Relaxed structures: P4132 Nb3Al2C(110) on R-3m Bi(01-12)

2 cells of Nb3Al2C(110) on 6 of Bi(01-12), with [1-10] along [01-1-1]; the film is strained by −4.2% and −4.3% in the plane and +2.7% along its normal. The learned potential PET-MAD placed the film on the substrate, for up to three pairs of terminations. DFT then relaxed up to 6 Å on each side of the interface, with the rest of the substrate held and the rest of the film rigid, and the same atoms of each slab alone.

The interface (48 Al, 48 Bi, 24 C and 72 Nb atoms), relaxed in r2SCAN+rVV10:
192
Lattice="0 9.5832 0 -13.5711 0 0 0 0 40.32" pbc="T T F"
Bi -11.318 0.256 7.116
Bi -6.794 0.256 7.116
Bi -2.271 0.256 7.116
Bi -9.057 3.027 7.053
Bi -4.533 3.027 7.053
Bi -0.009 3.027 7.053
Bi -11.318 5.047 7.116
Bi -6.794 5.047 7.116
Bi -2.271 5.047 7.116
Bi -9.057 7.819 7.053
Bi -4.533 7.819 7.053
Bi -0.009 7.819 7.053
Bi -9.055 2.61 10.129
Bi -4.531 2.61 10.129
Bi -0.007 2.61 10.129
Bi -9.055 7.401 10.129
Bi -4.531 7.401 10.129
Bi -0.007 7.401 10.129
Bi -11.317 0.551 10.166
Bi -6.793 0.551 10.166
Bi -2.27 0.551 10.166
Bi -11.317 5.342 10.166
Bi -6.793 5.342 10.166
Bi -2.27 5.342 10.166
Bi -9.069 2.95 13.264
Bi -11.281 5.007 13.291
Bi -9.014 7.768 13.318
Bi -11.286 0.19 13.354
Bi -6.742 0.201 13.391
Bi -4.462 2.898 13.439
Bi -0.031 3.041 13.374
Bi -6.728 4.9 13.386
Bi -13.56 7.762 13.383
Bi -2.237 0.179 13.516
Bi -2.288 5.056 13.494
Bi -4.504 7.769 13.473
Bi -8.382 1.397 16.172
Bi -11.729 6.649 16.167
Bi -12.979 2.845 16.483
Bi -3.262 4.015 16.531
Bi -7.102 5.214 16.493
Bi -10.032 4.046 16.729
Bi -11.415 0.191 16.77
Bi -8.674 7.872 16.788
Bi -2.4 0.679 17.306
Bi -4.115 7.356 17.308
Bi -5.453 1.948 17.441
Bi -1.07 6.083 17.453
Al -0.048 0.633 18.709
Nb -7.892 3.27 18.745
Nb -1.083 3.3 18.725
Nb -5.427 4.734 18.727
Nb -12.189 4.774 18.746
Al -6.462 7.407 18.716
Al -7.259 0.318 18.751
Al -12.829 7.72 18.751
Nb -4.394 0.041 19.623
Nb -2.118 7.995 19.627
Nb -11.087 0.117 19.767
Al -10.448 2.808 19.806
Al -3.632 2.797 19.778
Al -9.633 5.229 19.808
Al -2.879 5.236 19.783
Nb -8.995 7.918 19.774
C -13.429 4.024 20.325
C -6.653 4.013 20.327
Al -1.909 1.068 20.492
Al -4.6 6.968 20.493
Al -8.732 1.104 20.596
Al -11.352 6.933 20.595
Nb -6.106 1.98 20.782
Nb -0.405 6.056 20.782
Nb -12.877 2.018 20.896
Nb -7.203 6.018 20.9
Nb -13.429 8.827 21.29
Nb -6.651 8.793 21.291
C -4.952 0.436 21.731
Nb -1.548 3.61 21.742
Nb -4.961 4.426 21.741
C -1.556 7.602 21.733
C -11.747 0.422 21.817
Nb -8.319 3.595 21.77
Nb -11.762 4.441 21.769
C -8.332 7.614 21.822
Nb -3.256 8.81 22.232
Nb -10.04 8.81 22.33
Nb -10.565 1.993 22.679
Nb -3.793 1.993 22.654
Nb -9.516 6.043 22.68
Nb -2.715 6.044 22.653
Al -1.199 1.093 23.035
Al -5.309 6.944 23.037
Al -7.959 1.085 23.068
C -10.041 4.018 23.076
C -3.254 4.019 23.073
Al -12.12 6.952 23.069
Al -13.046 2.825 23.782
Al -6.252 2.819 23.772
Al -7.034 5.211 23.782
Al -0.257 5.217 23.771
Nb -5.49 0.044 23.912
Nb -12.286 0.052 23.938
Nb -7.794 7.984 23.939
Nb -1.02 7.993 23.911
Nb -8.893 3.2 24.772
Nb -2.107 3.2 24.772
Nb -11.189 4.838 24.771
Nb -4.404 4.838 24.771
Al -9.655 0.423 24.912
Al -2.87 0.423 24.912
Al -10.421 7.612 24.916
Al -3.636 7.612 24.916
C -13.434 8.809 25.608
C -6.649 8.809 25.608
Al -11.368 2.157 25.657
Al -4.583 2.157 25.657
Al -8.711 5.876 25.655
Al -1.926 5.876 25.655
Nb -7.185 1.252 26.019
Nb -0.399 1.252 26.019
Nb -12.896 6.785 26.017
Nb -6.11 6.785 26.017
Nb -13.434 4.017 26.439
Nb -6.648 4.017 26.439
C -8.346 2.816 26.924
C -1.56 2.816 26.924
C -11.736 5.223 26.918
C -4.951 5.223 26.918
Nb -8.342 8.383 26.922
Nb -1.556 8.383 26.922
Nb -11.737 9.237 26.919
Nb -4.951 9.237 26.919
Nb -10.043 4.018 27.405
Nb -3.257 4.018 27.405
Nb -9.501 1.248 27.827
Nb -2.715 1.248 27.827
Nb -10.581 6.786 27.826
Nb -3.796 6.786 27.826
Al -12.1 2.156 28.176
Al -5.314 2.156 28.176
Al -7.982 5.884 28.176
Al -1.196 5.884 28.176
C -10.041 8.809 28.231
C -3.255 8.809 28.231
Al -7.026 0.423 28.916
Al -0.24 0.423 28.916
Al -13.054 7.616 28.92
Al -6.269 7.616 28.92
Nb -7.787 3.22 29.05
Nb -1.002 3.22 29.05
Nb -12.293 4.82 29.051
Nb -5.507 4.82 29.051
Nb -11.186 0.044 29.905
Nb -4.401 0.044 29.905
Nb -8.896 7.994 29.903
Nb -2.111 7.994 29.903
Al -10.412 2.813 30.039
Al -3.627 2.813 30.039
Al -9.669 5.222 30.037
Al -2.884 5.222 30.037
Al -8.705 1.069 30.781
Al -1.92 1.069 30.781
C -13.435 4.018 30.801
C -6.65 4.018 30.801
Al -11.374 6.966 30.783
Al -4.588 6.966 30.783
Nb -12.884 1.998 31.108
Nb -6.099 1.998 31.108
Nb -7.198 6.04 31.112
Nb -0.412 6.04 31.112
Nb -13.436 8.808 31.623
Nb -6.651 8.808 31.623
Nb -8.403 3.593 32.003
Nb -1.618 3.593 32.003
Nb -11.684 4.441 32.008
Nb -4.899 4.441 32.008
C -11.747 0.466 32.099
C -4.962 0.466 32.099
C -8.344 7.575 32.096
C -1.559 7.575 32.096
Nb -10.041 8.811 32.521
Nb -3.256 8.811 32.521
Nb -10.551 2.011 32.839
Nb -3.766 2.011 32.839
Nb -9.536 6.023 32.84
Nb -2.75 6.023 32.84
Al -7.92 1.184 33.22
Al -1.135 1.184 33.22
Al -12.165 6.856 33.221
Al -5.379 6.856 33.221
C -10.04 4.019 33.316
C -3.255 4.019 33.316

The strained slab of P4132 Nb3Al2C(110) alone (48 Al, 24 C and 72 Nb atoms), relaxed in r2SCAN+rVV10:
144
Lattice="0 9.5832 0 -13.5711 0 0 0 0 28" pbc="T T F"
Al -7.021 0.461 6.63
Al -0.235 0.462 6.63
Al -13.055 7.581 6.63
Al -6.269 7.581 6.63
Nb -7.838 3.337 6.861
Nb -1.052 3.337 6.861
Nb -12.238 4.705 6.861
Nb -5.453 4.705 6.861
Nb -11.147 0.104 7.714
Nb -4.362 0.104 7.714
Nb -8.929 7.938 7.713
Nb -2.143 7.938 7.714
Al -10.421 2.818 7.779
Al -3.636 2.818 7.779
Al -9.655 5.224 7.779
Al -2.869 5.224 7.779
C -13.431 4.021 8.409
C -6.645 4.021 8.409
Al -8.69 1.067 8.479
Al -1.904 1.067 8.479
Al -11.386 6.975 8.479
Al -4.601 6.975 8.479
Nb -12.861 1.981 8.823
Nb -6.076 1.981 8.823
Nb -7.215 6.061 8.823
Nb -0.429 6.061 8.823
Nb -13.431 8.812 9.286
Nb -6.645 8.812 9.286
C -11.733 0.423 9.776
C -4.947 0.423 9.776
Nb -8.316 3.594 9.771
Nb -1.531 3.594 9.771
Nb -11.76 4.449 9.771
Nb -4.974 4.449 9.771
C -8.343 7.619 9.775
C -1.558 7.619 9.775
Nb -10.038 8.813 10.269
Nb -3.252 8.813 10.269
Nb -10.564 2 10.664
Nb -3.779 2 10.664
Nb -9.512 6.042 10.664
Nb -2.726 6.042 10.664
Al -7.971 1.084 11.03
Al -1.185 1.084 11.03
Al -12.104 6.959 11.031
Al -5.318 6.959 11.031
C -10.038 4.021 11.075
C -3.253 4.021 11.075
Al -13.043 2.822 11.775
Al -6.257 2.822 11.775
Al -7.033 5.22 11.773
Al -0.247 5.22 11.773
Nb -12.273 0.056 11.92
Nb -5.487 0.056 11.92
Nb -7.803 7.986 11.919
Nb -1.018 7.986 11.919
Nb -8.89 3.202 12.767
Nb -2.105 3.202 12.767
Nb -11.187 4.841 12.766
Nb -4.402 4.841 12.766
Al -9.653 0.426 12.906
Al -2.868 0.426 12.906
Al -10.419 7.615 12.911
Al -3.634 7.615 12.911
Al -8.709 5.879 13.65
Al -1.923 5.879 13.65
C -13.432 8.812 13.602
C -6.646 8.812 13.602
Al -11.366 2.16 13.652
Al -4.58 2.16 13.652
Nb -7.182 1.255 14.014
Nb -0.397 1.255 14.014
Nb -12.893 6.788 14.012
Nb -6.108 6.788 14.012
Nb -13.431 4.02 14.434
Nb -6.646 4.02 14.434
C -8.343 2.819 14.919
C -1.558 2.819 14.919
C -11.734 5.226 14.913
C -4.948 5.226 14.913
Nb -8.34 8.386 14.917
Nb -1.554 8.386 14.917
Nb -11.735 9.24 14.914
Nb -4.949 9.24 14.914
Nb -10.041 4.021 15.4
Nb -3.255 4.021 15.4
Nb -9.499 1.251 15.822
Nb -2.713 1.251 15.822
Nb -10.579 6.789 15.821
Nb -3.793 6.789 15.821
Al -12.097 2.159 16.171
Al -5.312 2.159 16.171
Al -7.979 5.887 16.17
Al -1.194 5.887 16.17
C -10.039 8.812 16.226
C -3.253 8.812 16.226
Al -7.024 0.425 16.91
Al -0.238 0.425 16.91
Al -13.052 7.619 16.914
Al -6.266 7.619 16.914
Nb -7.785 3.223 17.044
Nb -0.999 3.223 17.044
Nb -12.291 4.822 17.046
Nb -5.505 4.822 17.046
Nb -11.184 0.046 17.9
Nb -4.398 0.046 17.9
Nb -8.894 7.997 17.898
Nb -2.108 7.997 17.898
Al -10.41 2.816 18.033
Al -3.624 2.816 18.033
Al -9.667 5.225 18.032
Al -2.881 5.225 18.032
Al -8.703 1.072 18.776
Al -1.918 1.072 18.776
C -13.433 4.021 18.796
C -6.648 4.021 18.796
Al -11.371 6.969 18.778
Al -4.586 6.969 18.778
Nb -12.882 2.001 19.103
Nb -6.096 2.001 19.103
Nb -7.196 6.043 19.106
Nb -0.41 6.043 19.106
Nb -13.434 8.81 19.618
Nb -6.649 8.81 19.618
Nb -8.401 3.596 19.998
Nb -1.616 3.596 19.998
Nb -11.682 4.444 20.003
Nb -4.897 4.444 20.003
C -11.745 0.469 20.093
C -4.959 0.469 20.093
C -8.342 7.577 20.091
C -1.556 7.577 20.091
Nb -10.039 8.814 20.515
Nb -3.253 8.814 20.515
Nb -10.549 2.014 20.834
Nb -3.763 2.014 20.834
Nb -9.533 6.025 20.834
Nb -2.748 6.025 20.834
Al -7.918 1.187 21.215
Al -1.132 1.187 21.215
Al -12.162 6.858 21.216
Al -5.377 6.858 21.216
C -10.038 4.022 21.31
C -3.252 4.022 21.31

The interface (48 Al, 48 Bi, 24 C and 72 Nb atoms), relaxed in r2SCAN+rVV10:
192
Lattice="0 9.5832 0 -13.5711 0 0 0 0 40.32" pbc="T T F"
Bi -11.318 0.256 7.142
Bi -6.794 0.256 7.142
Bi -2.271 0.256 7.142
Bi -9.057 3.027 7.079
Bi -4.533 3.027 7.079
Bi -0.009 3.027 7.079
Bi -11.318 5.047 7.142
Bi -6.794 5.047 7.142
Bi -2.271 5.047 7.142
Bi -9.057 7.819 7.079
Bi -4.533 7.819 7.079
Bi -0.009 7.819 7.079
Bi -11.317 0.551 10.193
Bi -6.793 0.551 10.193
Bi -2.27 0.551 10.193
Bi -9.055 2.61 10.156
Bi -4.531 2.61 10.156
Bi -0.007 2.61 10.156
Bi -11.317 5.342 10.193
Bi -6.793 5.342 10.193
Bi -2.27 5.342 10.193
Bi -9.055 7.401 10.156
Bi -4.531 7.401 10.156
Bi -0.007 7.401 10.156
Bi -0.104 3.04 13.337
Bi -6.922 0.145 13.425
Bi -11.368 0.212 13.43
Bi -2.249 0.276 13.43
Bi -4.592 2.961 13.369
Bi -11.303 4.952 13.447
Bi -6.873 4.963 13.436
Bi -9.194 7.727 13.388
Bi -0.054 7.803 13.386
Bi -9.072 2.922 13.451
Bi -2.376 5.034 13.479
Bi -4.509 7.838 13.453
Bi -4.493 1.72 16.438
Bi -5.721 5.15 16.431
Bi -13.359 2.657 16.516
Bi -7.29 0.183 16.553
Bi -11.753 5.644 16.6
Bi -1.303 6.971 16.591
Bi -4.536 7.97 16.57
Bi -10.641 0.749 17.018
Bi -8.869 6.997 17.119
Bi -2.598 4.184 17.382
Bi -9.149 3.592 17.455
Bi -1.719 0.34 17.721
Nb -11.763 3.429 18.866
Nb -5.006 3.458 18.897
Nb -0.309 5.25 18.885
Al -5.68 0.769 19.026
Nb -7.17 5.228 18.965
Al -13.166 7.888 19.006
Al -6.487 7.916 18.984
Al -12.494 0.733 19.084
Al -11.399 6.125 19.641
Al -4.704 6.149 19.647
Al -7.425 2.519 19.698
Al -0.669 2.561 19.678
C -9.471 9.106 19.687
C -2.718 9.117 19.7
Nb -9.974 1.507 19.978
Nb -3.206 1.561 20.148
Nb -8.944 7.145 20.113
Nb -2.127 7.121 20.052
Nb -2.694 4.347 20.415
Nb -9.465 4.318 20.497
C -11.136 3.079 20.948
C -0.98 5.536 20.939
Nb -4.418 8.684 20.918
Nb -0.943 9.546 20.925
Nb -7.764 9.559 20.949
C -4.388 3.146 20.965
C -7.796 5.548 21.004
Nb -11.176 8.68 20.968
Nb -12.835 4.332 21.441
Nb -6.088 4.326 21.489
Nb -12.309 1.551 21.846
Nb -5.528 1.559 21.865
Nb -13.402 7.092 21.851
Nb -6.614 7.099 21.863
Al -8.133 2.469 22.226
Al -1.342 2.473 22.214
Al -10.803 6.188 22.222
Al -4.016 6.187 22.203
C -12.872 9.112 22.305
C -6.077 9.124 22.285
Al -9.858 0.74 22.968
Al -3.066 0.741 22.967
Al -9.081 7.924 22.977
Al -2.295 7.917 22.962
Nb -10.621 3.51 23.11
Nb -3.816 3.504 23.091
Nb -1.533 5.149 23.09
Nb -8.317 5.154 23.123
Nb -7.233 0.349 23.964
Nb -0.446 0.353 23.966
Nb -11.705 8.306 23.971
Nb -4.916 8.314 23.96
Al -13.252 3.128 24.094
Al -6.459 3.13 24.109
Al -12.474 5.532 24.098
Al -5.677 5.533 24.104
Al -11.532 1.398 24.846
Al -4.747 1.398 24.846
C -9.47 4.33 24.799
C -2.684 4.33 24.799
Al -7.404 7.261 24.848
Al -0.618 7.261 24.848
Nb -8.931 2.306 25.208
Nb -2.146 2.306 25.208
Nb -10.006 6.357 25.21
Nb -3.22 6.357 25.21
Nb -9.469 9.122 25.63
Nb -2.684 9.122 25.63
C -7.772 0.744 26.109
C -0.986 0.744 26.109
Nb -11.163 3.905 26.113
Nb -4.377 3.905 26.113
Nb -7.772 4.759 26.11
Nb -0.987 4.759 26.11
C -11.167 7.92 26.115
C -4.381 7.92 26.115
Nb -12.864 9.123 26.596
Nb -6.078 9.123 26.596
Nb -13.402 2.308 27.017
Nb -6.617 2.308 27.017
Nb -12.322 6.353 27.018
Nb -5.536 6.353 27.018
Al -10.799 1.402 27.378
Al -4.013 1.402 27.378
C -12.86 4.331 27.428
C -6.074 4.331 27.428
Al -8.137 7.262 27.381
Al -1.352 7.262 27.381
Al -9.084 3.135 28.123
Al -2.299 3.135 28.123
Al -9.852 5.529 28.12
Al -3.066 5.529 28.12
Nb -8.314 0.357 28.252
Nb -1.529 0.357 28.252
Nb -10.621 8.308 28.251
Nb -3.836 8.308 28.251
Nb -11.72 3.5 29.112
Nb -4.935 3.5 29.112
Nb -7.218 5.164 29.107
Nb -0.433 5.164 29.107
Al -12.481 0.74 29.23
Al -5.695 0.74 29.23
Al -13.241 7.923 29.234
Al -6.456 7.923 29.234
C -9.469 9.122 29.91
C -2.683 9.122 29.91
Al -7.419 2.463 30.006
Al -0.634 2.463 30.006
Al -11.518 6.199 30.007
Al -4.733 6.199 30.007
Nb -10.016 1.561 30.316
Nb -3.231 1.561 30.316
Nb -8.922 7.104 30.317
Nb -2.136 7.104 30.317
Nb -9.466 4.331 30.707
Nb -2.681 4.331 30.707
C -11.144 3.143 31.247
C -4.358 3.143 31.247
C -7.791 5.528 31.241
C -1.005 5.528 31.241
Nb -11.097 8.676 31.293
Nb -4.312 8.676 31.293
Nb -7.84 9.567 31.294
Nb -1.055 9.567 31.294
Nb -12.867 4.33 31.712
Nb -6.082 4.33 31.712
Nb -12.33 1.537 32.035
Nb -5.545 1.537 32.035
Nb -13.394 7.128 32.045
Nb -6.609 7.128 32.045
C -12.857 9.127 32.412
C -6.072 9.127 32.412
Al -8.073 2.51 32.642
Al -1.287 2.51 32.642
Al -10.865 6.154 32.648
Al -4.079 6.154 32.648
Al -9.914 0.759 33.235
Al -3.128 0.759 33.235
Nb -10.527 3.454 33.24
Nb -3.742 3.454 33.24
Nb -8.411 5.209 33.234
Nb -1.625 5.209 33.234
Al -9.026 7.907 33.24
Al -2.241 7.907 33.24

The strained slab of P4132 Nb3Al2C(110) alone (48 Al, 24 C and 72 Nb atoms), relaxed in r2SCAN+rVV10:
144
Lattice="0 9.5832 0 -13.5711 0 0 0 0 28" pbc="T T F"
Al -12.589 0.803 6.828
Al -5.803 0.803 6.828
Al -13.475 7.926 6.828
Al -6.69 7.926 6.828
Nb -11.953 3.497 6.877
Nb -5.167 3.497 6.877
Nb -7.326 5.232 6.877
Nb -0.54 5.232 6.877
Al -7.658 2.542 7.435
Al -0.873 2.542 7.435
Al -11.62 6.187 7.436
Al -4.835 6.188 7.436
C -9.639 9.156 7.742
C -2.854 9.156 7.742
Nb -10.196 1.59 8.047
Nb -3.411 1.59 8.047
Nb -9.082 7.139 8.047
Nb -2.297 7.139 8.047
Nb -9.639 4.364 8.327
Nb -2.854 4.364 8.327
Nb -7.879 0.032 8.784
Nb -1.093 0.032 8.784
Nb -11.4 8.697 8.784
Nb -4.614 8.697 8.784
C -11.357 3.185 8.864
C -4.572 3.185 8.864
C -7.921 5.545 8.865
C -1.136 5.545 8.865
Nb -13.032 4.365 9.375
Nb -6.247 4.365 9.375
Nb -12.479 1.577 9.744
Nb -5.693 1.577 9.744
Nb -6.8 7.152 9.745
Nb -0.015 7.152 9.745
Al -8.294 2.503 10.074
Al -1.509 2.503 10.074
Al -10.984 6.226 10.074
Al -4.199 6.226 10.074
C -13.032 9.156 10.181
C -6.246 9.156 10.181
Al -10.015 0.776 10.863
Al -3.23 0.776 10.863
Al -9.263 7.953 10.864
Al -2.477 7.953 10.864
Nb -10.776 3.525 10.974
Nb -3.99 3.525 10.974
Nb -8.503 5.204 10.975
Nb -1.718 5.204 10.975
Nb -7.405 0.383 11.847
Nb -0.62 0.383 11.847
Nb -11.873 8.346 11.849
Nb -5.088 8.346 11.848
Al -13.426 3.162 11.984
Al -6.64 3.162 11.984
Al -12.638 5.567 11.984
Al -5.852 5.567 11.984
Al -11.703 1.432 12.73
Al -4.917 1.432 12.73
C -9.64 4.364 12.683
C -2.855 4.364 12.683
Al -7.575 7.295 12.732
Al -0.789 7.295 12.732
Nb -9.102 2.341 13.092
Nb -2.316 2.341 13.092
Nb -10.177 6.391 13.094
Nb -3.391 6.391 13.094
Nb -9.64 9.156 13.514
Nb -2.855 9.156 13.514
C -7.942 0.778 13.993
C -1.157 0.778 13.993
Nb -11.334 3.939 13.997
Nb -4.548 3.939 13.997
Nb -7.943 4.793 13.994
Nb -1.158 4.793 13.994
C -11.337 7.954 13.999
C -4.552 7.954 13.999
Nb -13.035 9.157 14.48
Nb -6.249 9.157 14.48
Nb -6.788 2.342 14.901
Nb -0.002 2.342 14.901
Nb -12.493 6.387 14.902
Nb -5.707 6.387 14.902
Al -10.97 1.437 15.262
Al -4.184 1.437 15.262
C -13.031 4.365 15.312
C -6.245 4.365 15.312
Al -8.308 7.296 15.265
Al -1.523 7.296 15.265
Al -9.255 3.169 16.007
Al -2.47 3.169 16.007
Al -10.023 5.563 16.004
Al -3.237 5.563 16.004
Nb -8.485 0.391 16.136
Nb -1.7 0.391 16.136
Nb -10.792 8.342 16.135
Nb -4.006 8.342 16.135
Nb -11.891 3.534 16.996
Nb -5.106 3.534 16.996
Nb -7.389 5.198 16.991
Nb -0.604 5.198 16.991
Al -12.652 0.774 17.114
Al -5.866 0.774 17.114
Al -13.412 7.957 17.118
Al -6.627 7.957 17.118
C -9.64 9.156 17.794
C -2.854 9.156 17.794
Al -7.59 2.497 17.89
Al -0.805 2.497 17.89
Al -11.689 6.233 17.891
Al -4.904 6.233 17.891
Nb -10.187 1.595 18.2
Nb -3.402 1.595 18.2
Nb -9.093 7.138 18.201
Nb -2.307 7.138 18.201
Nb -9.637 4.365 18.591
Nb -2.852 4.365 18.591
C -11.315 3.177 19.131
C -4.529 3.177 19.131
C -7.962 5.562 19.125
C -1.176 5.562 19.125
Nb -8.011 0.018 19.178
Nb -1.226 0.018 19.178
Nb -11.268 8.71 19.177
Nb -4.482 8.71 19.177
Nb -13.038 4.364 19.596
Nb -6.252 4.364 19.596
Nb -12.501 1.571 19.919
Nb -5.715 1.571 19.919
Nb -13.565 7.162 19.929
Nb -6.78 7.162 19.929
C -13.028 9.161 20.296
C -6.243 9.161 20.296
Al -8.244 2.544 20.526
Al -1.458 2.544 20.526
Al -11.036 6.188 20.532
Al -4.25 6.188 20.532
Al -10.085 0.793 21.119
Al -3.299 0.793 21.119
Nb -10.698 3.489 21.124
Nb -3.913 3.489 21.124
Nb -8.582 5.243 21.118
Nb -1.796 5.243 21.118
Al -9.197 7.941 21.124
Al -2.412 7.941 21.124

The interface (48 Al, 48 Bi, 24 C and 72 Nb atoms), relaxed in r2SCAN+rVV10:
192
Lattice="0 9.5832 0 -13.5711 0 0 0 0 40.32" pbc="T T F"
Bi -11.318 0.256 7.03
Bi -6.794 0.256 7.03
Bi -2.271 0.256 7.03
Bi -9.057 3.027 6.967
Bi -4.533 3.027 6.967
Bi -0.009 3.027 6.967
Bi -11.318 5.047 7.03
Bi -6.794 5.047 7.03
Bi -2.271 5.047 7.03
Bi -9.057 7.819 6.967
Bi -4.533 7.819 6.967
Bi -0.009 7.819 6.967
Bi -9.055 2.61 10.043
Bi -4.531 2.61 10.043
Bi -0.007 2.61 10.043
Bi -9.055 7.401 10.043
Bi -4.531 7.401 10.043
Bi -0.007 7.401 10.043
Bi -11.317 0.551 10.08
Bi -6.793 0.551 10.08
Bi -2.27 0.551 10.08
Bi -11.317 5.342 10.08
Bi -6.793 5.342 10.08
Bi -2.27 5.342 10.08
Bi -9.017 2.968 13.248
Bi -2.131 5.018 13.217
Bi -4.629 7.755 13.205
Bi -2.254 0.099 13.337
Bi -11.32 0.212 13.278
Bi -6.755 0.277 13.306
Bi -0.005 2.901 13.266
Bi -4.503 3.091 13.299
Bi -11.32 4.921 13.345
Bi -9.011 7.84 13.292
Bi -6.829 5.042 13.433
Bi -13.502 7.723 13.392
Bi -2.023 1.059 16.354
Bi -4.837 2.341 16.362
Bi -2.84 4.857 16.447
Bi -3.556 7.825 16.422
Bi -11.042 5.23 16.611
Bi -8.985 7.45 16.59
Bi -8.697 2.825 16.718
Bi -11.182 0.349 16.773
Bi -6.313 5.966 16.986
Bi -0.142 6.772 17.014
Bi -6.934 0.338 17.736
Bi -13.05 2.726 17.729
C -9.975 1.547 18.608
C -3.18 1.543 18.834
Al -7.729 4.388 18.808
Al -1.194 4.584 18.779
Al -5.168 8.102 18.766
Al -12.227 8.307 18.808
Nb -3.843 3.547 18.937
Nb -2.525 9.139 18.93
Nb -10.477 3.648 19.144
Nb -9.476 9.036 19.171
Nb -9.975 6.342 19.441
Nb -3.18 6.345 19.588
Nb -8.285 1.928 19.946
Nb -4.899 1.098 19.96
Nb -11.674 1.181 19.957
Nb -1.476 2.009 19.975
C -11.704 5.166 19.971
C -8.238 7.519 19.969
C -4.732 5.008 20.131
C -1.639 7.685 20.148
Nb -6.517 6.301 20.369
Nb -13.427 6.391 20.385
Nb -12.823 3.633 20.901
Nb -7.121 9.064 20.904
Nb -5.988 3.52 20.962
Nb -0.39 9.174 20.97
Al -8.624 4.487 21.216
Al -11.325 8.206 21.219
C -6.61 1.52 21.274
C -13.337 1.593 21.286
Al -1.869 4.494 21.263
Al -4.503 8.198 21.252
Al -9.597 0.346 21.989
Al -2.809 0.36 22.02
Al -3.568 2.749 22.018
Al -10.351 2.763 21.987
Nb -11.116 5.543 22.124
Nb -8.833 7.153 22.12
Nb -4.349 5.566 22.218
Nb -2.025 7.126 22.224
Nb -5.422 0.743 22.987
Nb -12.202 0.759 22.994
Nb -7.746 2.351 22.987
Nb -0.953 2.369 22.99
Al -6.984 5.143 23.115
Al -0.171 5.153 23.126
Al -6.204 7.541 23.122
Al -12.963 7.552 23.121
C -9.972 6.349 23.817
Al -12.034 3.419 23.875
Al -5.258 3.411 23.885
C -3.19 6.348 23.864
Al -7.911 9.276 23.875
Al -1.119 9.284 23.888
Nb -9.436 4.323 24.248
Nb -2.65 4.323 24.248
Nb -10.511 8.374 24.25
Nb -3.725 8.374 24.25
Nb -9.974 1.555 24.669
Nb -3.189 1.555 24.669
C -8.277 2.761 25.149
C -1.491 2.761 25.149
Nb -8.277 6.776 25.149
Nb -1.492 6.776 25.149
C -11.671 0.354 25.154
C -4.886 0.354 25.154
Nb -11.668 5.921 25.152
Nb -4.882 5.921 25.152
Nb -13.369 1.556 25.635
Nb -6.583 1.556 25.635
Nb -7.122 4.324 26.056
Nb -0.336 4.324 26.056
Nb -12.827 8.37 26.057
Nb -6.041 8.37 26.057
Al -11.304 3.419 26.417
Al -4.518 3.419 26.417
Al -8.642 9.279 26.421
Al -1.857 9.279 26.421
C -13.365 6.348 26.467
C -6.579 6.348 26.467
Al -9.589 5.151 27.162
Al -2.803 5.151 27.162
Al -10.357 7.546 27.159
Al -3.571 7.546 27.159
Nb -11.118 0.739 27.299
Nb -4.332 0.739 27.299
Nb -8.826 2.375 27.302
Nb -2.04 2.375 27.302
Nb -12.213 5.529 28.142
Nb -5.427 5.529 28.142
Nb -7.734 7.169 28.14
Nb -0.948 7.169 28.14
Al -6.966 0.359 28.281
Al -0.181 0.359 28.281
Al -12.979 2.754 28.277
Al -6.194 2.754 28.277
C -9.975 1.556 28.985
C -3.189 1.556 28.985
Al -7.912 4.482 29.021
Al -1.127 4.482 29.021
Al -12.034 8.213 29.021
Al -5.248 8.213 29.021
Nb -10.508 3.576 29.381
Nb -3.722 3.576 29.381
Nb -9.439 9.122 29.382
Nb -2.653 9.122 29.382
Nb -9.974 6.347 29.777
Nb -3.188 6.347 29.777
Nb -11.702 1.139 30.279
Nb -4.917 1.139 30.279
Nb -8.248 1.976 30.278
Nb -1.463 1.976 30.278
C -11.662 5.154 30.284
C -4.876 5.154 30.284
C -8.287 7.544 30.277
C -1.501 7.544 30.277
Nb -13.37 6.345 30.735
Nb -6.585 6.345 30.735
Nb -12.816 3.59 31.184
Nb -6.03 3.59 31.184
Nb -7.131 9.104 31.18
Nb -0.345 9.104 31.18
Al -8.644 4.5 31.564
Al -1.859 4.5 31.564
Al -11.303 8.195 31.564
Al -4.517 8.195 31.564
C -13.368 1.555 31.654
C -6.582 1.555 31.654
Al -9.578 0.36 32.315
Al -2.793 0.36 32.315
Al -10.372 2.749 32.308
Al -3.587 2.749 32.308
Nb -11.077 5.464 32.335
Nb -4.291 5.464 32.335
Nb -8.867 7.227 32.331
Nb -2.082 7.227 32.331
Nb -12.173 0.821 33.178
Nb -5.387 0.821 33.178
Nb -7.783 2.291 33.178
Nb -0.997 2.291 33.178
Al -6.945 5.111 33.377
Al -0.159 5.111 33.377
Al -12.999 7.588 33.38
Al -6.213 7.588 33.38
